Relaxed point defects in Sc5Ge4 (Pnma)

Each is one defect in a periodic cell, named by the atoms that it adds and removes. Nearby atoms may have rearranged, and its site needn't be the most stable one. Unless it was free, the lattice is the bulk crystal's, which may come from another functional.

One Sc vacancy (Ge32Sc39), relaxed in r2SCAN:
71
Lattice="-7.1618 0 7.2283 0 0 14.4565 0 13.7731 28.913" pbc="T T T"
Ge -5.684 0.467 7.533
Sc -0.972 1.64 8.418
Sc -4.577 1.681 9.604
Ge -2.113 0.603 10.62
Sc -2.168 3.443 10.819
Sc -7.065 1.334 12.154
Sc -3.46 1.345 13.159
Ge -1.346 3.443 13.424
Sc -5.727 3.443 14.501
Ge -5.681 0.594 14.714
Ge -3.084 3.443 15.319
Sc -0.839 1.716 15.601
Sc -0.839 5.171 15.601
Sc -4.532 1.639 16.925
Sc -4.532 5.247 16.925
Ge -6.683 3.443 17.258
Ge -2.08 0.606 17.793
Ge -2.08 6.28 17.793
Sc -2.177 3.443 18.074
Ge -4.851 3.443 19.087
Sc -7.027 1.389 19.436
Sc -7.027 5.497 19.436
Sc -3.549 1.375 20.452
Sc -3.549 5.512 20.452
Ge -1.293 3.443 20.702
Ge -1.592 7.464 21.419
Ge -5.684 6.419 21.989
Ge -3.131 3.443 22.487
Sc -0.972 5.247 22.874
Sc -3.818 8.265 22.962
Sc -0.251 8.25 24.02
Sc -4.577 5.205 24.06
Ge -2.442 10.33 24.281
Ge -6.693 3.443 24.574
Ge -2.113 6.284 25.077
Ge -5.141 7.453 25.562
Ge -0.588 10.33 26.148
Ge -4.835 3.443 26.316
Sc -2.721 8.538 26.489
Sc -7.065 5.553 26.61
Sc -3.46 5.542 27.615
Sc -6.302 8.539 27.745
Ge -4.156 10.33 28.067
Ge -1.569 7.454 28.688
Sc -1.532 10.33 28.908
Ge -5.681 6.292 29.171
Ge -6.033 10.33 29.939
Sc -3.815 8.247 30.207
Sc -3.815 12.412 30.207
Sc -0.2 8.216 31.23
Sc -0.2 12.444 31.23
Ge -2.442 10.33 31.508
Sc -5.118 10.33 32.538
Ge -5.193 7.48 32.775
Ge -0.576 10.33 33.374
Sc -2.728 8.516 33.677
Sc -2.728 12.144 33.677
Sc -6.313 8.566 34.96
Sc -6.313 12.094 34.96
Ge -4.154 10.33 35.272
Ge -1.592 13.195 35.876
Sc -1.536 10.33 36.115
Ge -6.021 10.33 37.173
Sc -3.818 12.395 37.418
Sc -0.251 12.41 38.476
Sc -5.111 10.33 39.775
Ge -5.141 13.207 40.019
Sc -2.721 12.121 40.945
Sc -6.302 12.121 42.201
Ge -1.569 13.206 43.144
Ge -5.193 13.18 47.231

One Ge vacancy (Ge31Sc40), relaxed in r2SCAN:
71
Lattice="-7.1618 0 7.2283 0 0 14.4565 0 13.7731 28.913" pbc="T T T"
Ge -1.99 0.597 3.414
Sc -0.823 1.626 8.38
Sc -4.359 1.609 9.634
Ge -1.974 0.618 10.657
Sc -2.02 3.45 10.816
Sc -6.847 1.432 12.057
Sc -3.251 1.458 13.213
Ge -1.073 3.442 13.445
Sc -5.596 3.446 14.452
Ge -5.534 0.609 14.623
Ge -2.953 3.432 15.334
Sc -0.787 1.614 15.645
Sc -0.821 5.265 15.622
Sc -4.416 1.641 16.886
Sc -4.402 5.254 16.89
Ge -6.556 3.441 17.17
Ge -1.963 6.275 17.874
Sc -2.013 3.439 18.035
Ge -4.683 3.446 19.077
Sc -6.896 1.447 19.288
Sc -6.881 5.481 19.315
Sc -3.283 1.435 20.353
Sc -3.281 5.47 20.396
Ge -1.093 3.426 20.645
Ge -1.618 7.49 21.497
Sc -5.591 3.547 21.677
Ge -5.547 6.303 21.873
Ge -2.993 3.403 22.537
Sc -0.832 5.241 22.833
Sc -3.876 8.315 22.954
Sc -0.285 8.303 24.037
Sc -4.395 5.259 24.12
Ge -2.467 10.309 24.313
Ge -6.525 3.407 24.363
Ge -1.974 6.279 25.086
Ge -5.195 7.486 25.497
Ge -0.607 10.355 26.205
Ge -4.665 3.424 26.286
Sc -6.858 5.446 26.542
Sc -2.756 8.516 26.476
Sc -3.288 5.457 27.642
Sc -6.346 8.518 27.751
Ge -4.2 10.363 28.023
Ge -1.618 7.493 28.716
Sc -1.565 10.322 28.899
Ge -5.553 6.274 29.098
Ge -6.07 10.352 29.93
Sc -3.888 8.309 30.167
Sc -3.857 12.374 30.174
Sc -0.306 8.318 31.272
Sc -0.397 12.265 31.322
Ge -2.522 10.323 31.513
Sc -5.149 10.327 32.549
Ge -5.193 7.491 32.723
Ge -0.626 10.326 33.434
Sc -2.768 8.512 33.702
Sc -2.778 12.132 33.726
Sc -6.347 8.523 34.97
Sc -6.317 12.137 34.996
Ge -4.197 10.324 35.27
Ge -1.678 13.174 35.981
Sc -1.565 10.314 36.138
Ge -6.076 10.331 37.166
Sc -3.842 12.235 37.463
Sc -0.291 12.363 38.518
Sc -5.152 10.302 39.777
Ge -5.254 13.162 39.826
Sc -2.772 12.167 40.934
Sc -6.369 12.167 42.184
Ge -1.515 13.185 43.182
Ge -5.193 13.211 47.258
